Relaxed surfaces of InCuO2 (P63/mmc)

Miller indices refer to the conventional cell with roughly a = 3.3 Å, c = 11.6 Å. A slab's termination, or an adsorbate's site, needn't be the most stable one. Unless it was free, the lattice is the bulk crystal's, which may come from another functional.

A (10-10) slab (8 Cu, 8 In and 16 O atoms), relaxed in r2SCAN+U:
32
Lattice="3.2997 0 0 0 11.6234 0 0 0 24.8179" pbc="T T F"
O 0 6.869 7.198
O 0 10.566 7.198
Cu 0 8.718 7.275
In 1.65 6.016 8.135
In 1.65 11.419 8.135
O 0 1.049 8.991
O 0 4.762 8.991
Cu 0 2.906 9.06
O 1.65 6.869 10.109
O 1.65 10.566 10.109
Cu 1.65 8.718 10.169
In 0 0.059 10.975
In 0 5.752 10.975
O 1.65 1.069 11.949
O 1.65 4.743 11.949
Cu 1.65 2.906 12.002
Cu 0 8.718 12.816
O 0 6.88 12.868
O 0 10.555 12.868
In 1.65 5.871 13.843
In 1.65 11.564 13.843
Cu 0 2.906 14.649
O 0 1.058 14.709
O 0 4.754 14.709
O 1.65 6.861 15.827
Cu 1.65 8.718 15.758
O 1.65 10.574 15.827
In 0 0.204 16.682
In 0 5.608 16.682
Cu 1.65 2.906 17.543
O 1.65 1.058 17.62
O 1.65 4.754 17.62

A (21-30) slab (20 Cu, 20 In and 40 O atoms), relaxed in r2SCAN+U:
80
Lattice="8.7302 0 0 0 11.6234 0 0 0 24.7808" pbc="T T F"
O 0.742 6.856 7.189
O 0.742 10.579 7.189
Cu 0.811 8.718 7.316
In 2.406 0.005 7.694
In 2.406 5.806 7.694
O 4.102 1.075 7.846
O 4.102 4.737 7.846
Cu 3.941 2.906 7.959
O 6.274 6.892 8.285
O 6.274 10.543 8.285
Cu 6.314 8.718 8.413
In 8.105 6.067 8.668
In 8.105 11.368 8.668
O 1.081 1.06 9.005
O 1.081 4.752 9.005
Cu 1.063 2.906 9.113
O 3.107 6.881 9.392
O 3.107 10.554 9.392
Cu 3.069 8.718 9.463
In 5.01 0.035 9.567
In 5.01 5.777 9.567
O 6.895 1.06 9.99
Cu 6.956 2.906 10.029
O 6.895 4.752 9.99
O 0.042 6.887 10.528
O 0.042 10.548 10.528
Cu 0.061 8.718 10.592
In 1.882 0.048 10.814
In 1.882 5.763 10.814
O 3.77 1.062 11.093
Cu 3.766 2.906 11.096
O 3.77 4.75 11.093
O 5.617 6.861 11.445
Cu 5.634 8.718 11.411
O 5.617 10.574 11.445
In 7.449 0.031 11.873
In 7.449 5.781 11.873
O 0.604 1.068 12.222
Cu 0.608 2.906 12.246
O 0.604 4.744 12.222
Cu 2.51 8.718 12.535
O 2.514 6.88 12.559
O 2.514 10.555 12.559
In 4.399 5.842 12.908
In 4.399 11.593 12.908
O 6.231 1.05 13.336
O 6.231 4.762 13.336
Cu 6.214 2.906 13.37
O 8.078 6.874 13.687
Cu 8.082 8.718 13.685
O 8.078 10.561 13.687
In 1.236 5.86 13.967
In 1.236 11.575 13.967
Cu 3.057 2.906 14.189
O 3.076 1.075 14.253
O 3.076 4.736 14.253
O 4.953 6.872 14.79
Cu 4.893 8.718 14.752
O 4.953 10.563 14.79
In 6.838 5.846 15.214
In 6.838 11.589 15.214
Cu 0.049 2.906 15.318
O 0.011 1.07 15.388
O 0.011 4.742 15.388
Cu 2.055 8.718 15.668
O 2.037 6.871 15.776
O 2.037 10.564 15.776
In 3.743 0.255 16.112
In 3.743 5.556 16.112
Cu 5.534 2.906 16.367
O 5.574 1.081 16.496
O 5.574 4.731 16.496
Cu 7.907 8.718 16.821
O 7.746 6.886 16.935
O 7.746 10.549 16.935
In 0.712 5.817 17.086
In 0.712 11.618 17.086
Cu 2.307 2.906 17.465
O 2.376 1.045 17.591
O 2.376 4.767 17.591

A (11-20) slab (14 Cu, 14 In and 28 O atoms), relaxed in r2SCAN+U:
56
Lattice="5.7152 0 0 0 11.6234 0 0 0 24.2391" pbc="T T F"
O 4.571 1.061 7.183
O 4.571 4.751 7.183
O 1.145 6.872 7.183
O 1.145 10.563 7.183
In 2.858 0 7.32
Cu 4.445 2.906 7.338
In 2.858 5.812 7.32
Cu 1.27 8.718 7.338
In 0 0 8.733
In 0 5.812 8.733
O 1.863 1.081 8.872
Cu 1.908 2.906 8.942
O 1.863 4.731 8.872
O 3.852 6.893 8.872
Cu 3.808 8.718 8.942
O 3.852 10.542 8.872
Cu 4.754 2.906 10.432
Cu 0.961 8.718 10.432
In 2.858 0 10.499
O 4.763 1.055 10.451
O 4.763 4.756 10.451
In 2.858 5.812 10.499
O 0.952 6.867 10.451
O 0.952 10.568 10.451
In 0 0 12.12
O 1.9 1.065 12.12
Cu 1.899 2.906 12.12
O 1.9 4.747 12.12
In 0 5.812 12.12
O 3.816 6.877 12.12
Cu 3.816 8.718 12.12
O 3.816 10.558 12.12
In 2.858 0 13.74
In 2.858 5.812 13.74
O 4.763 1.055 13.788
Cu 4.754 2.906 13.807
O 4.763 4.756 13.788
O 0.952 6.867 13.788
Cu 0.961 8.718 13.807
O 0.952 10.568 13.788
Cu 1.908 2.906 15.297
Cu 3.808 8.718 15.297
O 1.863 1.081 15.367
O 1.863 4.731 15.367
O 3.852 6.893 15.367
O 3.852 10.542 15.367
In 0 0 15.506
In 0 5.812 15.506
In 2.858 0 16.919
Cu 4.445 2.906 16.901
In 2.858 5.812 16.919
Cu 1.27 8.718 16.901
O 4.571 1.061 17.056
O 4.571 4.751 17.056
O 1.145 6.872 17.056
O 1.145 10.563 17.056

A (20-21) slab (16 Cu, 16 In and 32 O atoms), relaxed in r2SCAN+U with the first 23 atoms held:
64
Lattice="3.2997 0 0 1.6498 23.4218 0 0 0 25.8989" pbc="T T F"
O 1.65 0.239 11.188
Cu 1.65 2.071 11.413
O 1.65 17.777 11.424
In 3.3 10.839 11.531
O 1.65 3.902 11.638
Cu 1.65 19.608 11.649
O 1.65 21.439 11.875
In 3.3 16.608 12.24
O 1.65 11.776 12.606
O 3.3 5.892 12.843
Cu 1.65 13.607 12.831
In 3.3 22.376 12.949
Cu 3.3 7.723 13.068
O 1.65 15.438 13.056
O 3.3 9.554 13.293
In 1.65 4.722 13.659
O 1.65 23.313 14.024
Cu 3.3 1.722 14.249
O 3.3 17.428 14.261
In 1.65 10.491 14.368
O 3.3 3.553 14.475
Cu 3.3 19.259 14.486
O 3.3 21.09 14.711
O 3.3 6.599 7.189
In 3.3 23.084 7.271
Cu 3.3 8.425 7.486
O 3.3 10.268 7.637
In 1.65 5.64 8.02
O 3.3 0.624 8.367
O 3.3 18.078 8.579
Cu 3.3 2.453 8.665
O 3.3 4.306 8.729
In 1.65 10.999 8.678
Cu 3.3 19.902 8.892
O 3.3 21.76 9.018
In 1.65 17.097 9.404
O 3.3 12.107 9.698
Cu 3.3 13.939 10.013
O 1.65 6.237 10.082
O 3.3 15.791 10.144
In 1.65 22.706 10.13
Cu 1.65 8.054 10.345
O 1.65 9.883 10.517
In 3.3 5.044 10.819
In 1.65 16.276 15.081
O 3.3 11.437 15.386
Cu 3.3 13.263 15.538
O 1.65 5.567 15.72
O 3.3 15.073 15.801
Cu 1.65 7.409 15.858
In 1.65 22.056 15.918
O 1.65 9.228 16.192
In 3.3 4.282 16.492
O 3.3 23.189 16.619
Cu 1.65 1.533 16.845
Cu 1.65 18.798 17.117
In 3.3 10.315 17.227
O 1.65 16.951 17.176
O 1.65 3.324 17.321
O 1.65 20.512 17.303
In 3.3 15.636 17.883
O 1.65 11.017 18.283
Cu 1.65 12.855 18.439
O 1.65 14.675 18.709
